Relaxed structures from a DFT study of Pb on Si's site in Si3N4 (P63/m)

They can include metastable forms and reference structures, such as a clean host or a free molecule. Learned potentials proposed many of the starting structures, and made any amorphous part.

A periodic cell (N96PbSi71, charge -2), relaxed in r2SCAN:
168
Lattice="0 -13.173 0 11.4081 -6.5865 0 -3.8027 6.5865 11.6245" pbc="T T T"
N 8.629 -15.347 0.733
Si 5.397 -14.69 0.725
Si 10.033 -14.32 0.717
N 5.214 -12.964 0.725
N 1.37 -11.211 0.726
N 8.964 -11.235 0.737
Si -0.212 -10.498 0.732
Si 7.394 -10.504 0.729
N 0.004 -8.785 0.745
N 4.821 -8.752 0.739
N 7.605 -8.782 0.73
Si 1.594 -8.1 0.731
Si 9.195 -8.108 0.721
Si 6.227 -7.739 0.734
N 1.408 -6.378 0.726
N 9.004 -6.382 0.734
N 5.178 -4.604 0.733
Si 3.587 -3.915 0.718
N 1.014 -2.177 0.721
N 3.807 -2.197 0.727
Si 2.42 -1.165 0.725
N 10.385 -17.586 2.183
Si 7.817 -15.848 2.185
N 6.234 -15.135 2.178
N 2.394 -13.377 2.175
N 10.007 -13.385 2.182
Si 5.184 -12.014 2.179
Si 2.21 -11.653 2.176
Si 9.809 -11.661 2.173
N 3.801 -10.973 2.174
N 6.582 -10.995 2.19
Si 4.015 -9.254 2.186
N 2.43 -8.552 2.188
N 10.032 -8.555 2.174
N 6.202 -6.791 2.185
Si 1.378 -5.428 2.173
Si 8.977 -5.432 2.188
Si 6.005 -5.066 2.193
N -0.006 -4.391 2.191
N 2.777 -4.406 2.168
N 7.6 -4.389 2.176
Si 0.207 -2.675 2.171
N 8.622 -15.351 3.636
Si 5.392 -14.694 3.635
Si 10.027 -14.338 3.63
N 5.199 -12.968 3.628
N 1.375 -11.191 3.623
N 8.976 -11.216 3.635
Si -0.219 -10.5 3.64
Si 7.399 -10.499 3.634
N 0.005 -8.786 3.636
N 4.827 -8.757 3.635
N 7.609 -8.784 3.621
Si 1.593 -8.102 3.639
Si 9.2 -8.102 3.631
Si 6.232 -7.731 3.647
N 1.413 -6.378 3.633
N 9.013 -6.379 3.636
N 5.161 -4.643 3.628
Si 3.589 -3.916 3.628
N 1.015 -2.166 3.619
N 3.802 -2.193 3.622
Si 2.42 -1.154 3.628
N 2.677 -4.31 5.045
Si 5.183 -12.019 5.082
Si 2.215 -11.635 5.074
N 3.808 -10.971 5.068
N 6.593 -11.019 5.08
Si 4.026 -9.256 5.09
N 2.44 -8.542 5.094
N -1.381 -6.802 5.076
N 6.224 -6.815 5.111
Si 1.365 -5.415 5.079
Si 8.963 -5.431 5.108
Si -1.594 -5.088 5.081
N -0.021 -4.391 5.093
N 7.582 -4.393 5.071
Si 0.218 -2.678 5.074
Si 7.807 -2.683 5.102
N -1.354 -1.971 5.066
N 6.225 -1.958 5.083
N 2.37 -0.184 5.069
N -1.024 2.175 5.088
Si 5.973 -5.069 5.152
N 5.005 -4.59 6.419
N 8.604 -15.305 6.529
N 5.212 -12.953 6.534
N 8.981 -11.276 6.541
N 1.399 -11.172 6.522
Si 7.421 -10.551 6.532
Si -0.21 -10.512 6.549
N 7.692 -8.871 6.469
N 0.002 -8.786 6.536
N 4.863 -8.799 6.535
Si 1.588 -8.109 6.547
Si 9.235 -8.105 6.531
Si -1.391 -7.756 6.535
Si 6.346 -7.82 6.544
N 1.431 -6.364 6.547
N 9.046 -6.4 6.531
Si 3.54 -3.798 6.484
N 1.006 -2.152 6.531
N 3.779 -2.106 6.524
Si 5.401 -1.512 6.548
Si 2.39 -1.107 6.536
Si 5.195 -12.025 7.993
N 3.812 -10.991 7.991
N 6.603 -11.012 7.994
Si 4.044 -9.29 7.995
N 2.425 -8.604 7.994
N 6.455 -7.01 7.994
N -1.368 -6.81 7.992
Pb 4.404 -6.148 7.994
Si 1.363 -5.385 7.992
Si -1.59 -5.104 7.992
N -0.025 -4.381 7.994
N 7.692 -4.359 7.993
N 2.674 -4.222 7.992
Si 0.218 -2.668 7.992
Si 7.797 -2.746 7.991
N -1.36 -1.977 7.993
N 6.235 -1.925 7.991
N 2.342 -0.17 7.992
Si -2.484 1.181 7.993
Si 2.205 1.55 7.992
N -0.942 2.105 7.991
Si 1.588 -8.11 9.44
Si -1.392 -7.756 9.447
Si 6.346 -7.821 9.444
N 1.43 -6.365 9.437
N -2.428 -4.689 9.444
Si 5.401 -1.512 9.434
Si 2.391 -1.107 9.449
Si -0.209 2.66 9.434
Si 7.42 -10.55 9.456
N 7.692 -8.871 9.52
N 0.002 -8.785 9.45
N 4.863 -8.799 9.455
Si 3.54 -3.798 9.5
N 1.006 -2.152 9.454
N 3.78 -2.106 9.457
Si -2.173 -1.518 9.455
N -2.361 0.187 9.455
N 5.213 0.22 9.451
N 1.399 2 9.461
N -2.804 4.454 9.453
N 5.005 -4.59 9.57
Si 5.974 -5.07 10.836
Si 5.182 -12.02 10.905
N 3.808 -10.972 10.913
N 6.593 -11.019 10.909
Si 4.027 -9.258 10.9
N 2.441 -8.541 10.894
N -1.383 -6.8 10.906
N 6.224 -6.816 10.879
Si 1.364 -5.416 10.904
Si -1.595 -5.087 10.902
N -0.022 -4.391 10.895
N 7.582 -4.393 10.916
N 2.677 -4.311 10.939
Si 0.219 -2.676 10.91
Si 7.806 -2.683 10.879
N -1.355 -1.971 10.92
N 6.225 -1.959 10.898
N 2.372 -0.185 10.915
Si -2.444 1.156 10.878
Si 2.215 1.538 10.912
N -1.025 2.177 10.894
